Crystal record: Li2HgSe2 (I4/mmm)

Li2HgSe2 was built from K2HgSe2 (I4/mmm; itself a constructed crystal) by replacing K by Li.

Method
The geometry is from PBEsol (VASP, 520 eV cutoff) under symmetry constraints. Single-point runs followed with G0W0@PBE (VASP). Values from the machine-learned potential PET-OMat-S follow a separate relaxation.

Computing times, on virtual CPUs of a shared Intel Xeon server
Method | k-points | One run
PBEsol (VASP) | 6×6×6 | 26 s on 1 CPU
r2SCAN (VASP) | 6×6×6 | 91 s on 1 CPU
HSE06 (VASP) | 4×4×4 | 2.9 min on 2 CPUs
sX-LDA (VASP) | 4×4×4 | 4.6 min on 2 CPUs
G0W0@PBE (VASP) | 4×4×4 | 7.9 min on 16 CPUs
evGW@r2SCAN (VASP) | 3×3×3 | 9.3 min on 2 CPUs
PET-OMat-S | n/a | under 1 s on 1 CPU
One run is the wall time to compute the 5-atom cell from scratch, at fixed geometry with those k-points, plus any analysis of its bands, orbitals and charges, which differs between methods.

A machine-learned potential finds that this structure, once disturbed, distorts and gains at least 21 meV per atom. The G0W0@PBE k-mesh misses a band edge, which was reached by a step of 0.12 eV along the PBEsol bands. Spin-orbit coupling is left out of the properties listed below, though the crystal holds Hg.

Structure
The crystal is tetragonal, I4/mmm (No. 139), with a = 3.849 Å, c = 15.720 Å. Its sites are Li 4e (0, 0, 0.3300); Se 4e (0, 0, 0.1551); Hg 2a (0, 0, 0). Li has 5 Se at 2.73 to 2.75 Å.

Stability
At 0 K, PBEsol finds it unstable, with imaginary vibration at the zone centre (down to 43i cm⁻¹).

Properties
Property | Method and value
Band gap (eV) | PBEsol gives 0.36, G0W0@PBE gives 1.67
Formation energy (eV/atom) | PBEsol gives −0.703, PET-OMat-S gives −0.735
Volume per atom (Å³) | PBEsol gives 23.29, PET-OMat-S gives 24.23
Harmonic-mean electron mass (m_e) | PBEsol gives 0.224
Harmonic-mean hole mass (m_e) | PBEsol gives 0.58
Highest TO phonon at Γ (cm⁻¹) | PBEsol gives 253, PET-OMat-S gives 243

In PBEsol the gap is indirect; the valence edge is mainly Se p; the conduction edge is mainly Se p, Hg s and Se s. evGW@r2SCAN tends to overestimate gaps. The self-consistent evGW@r2SCAN in the program VASP gives a band gap of 2.03 eV.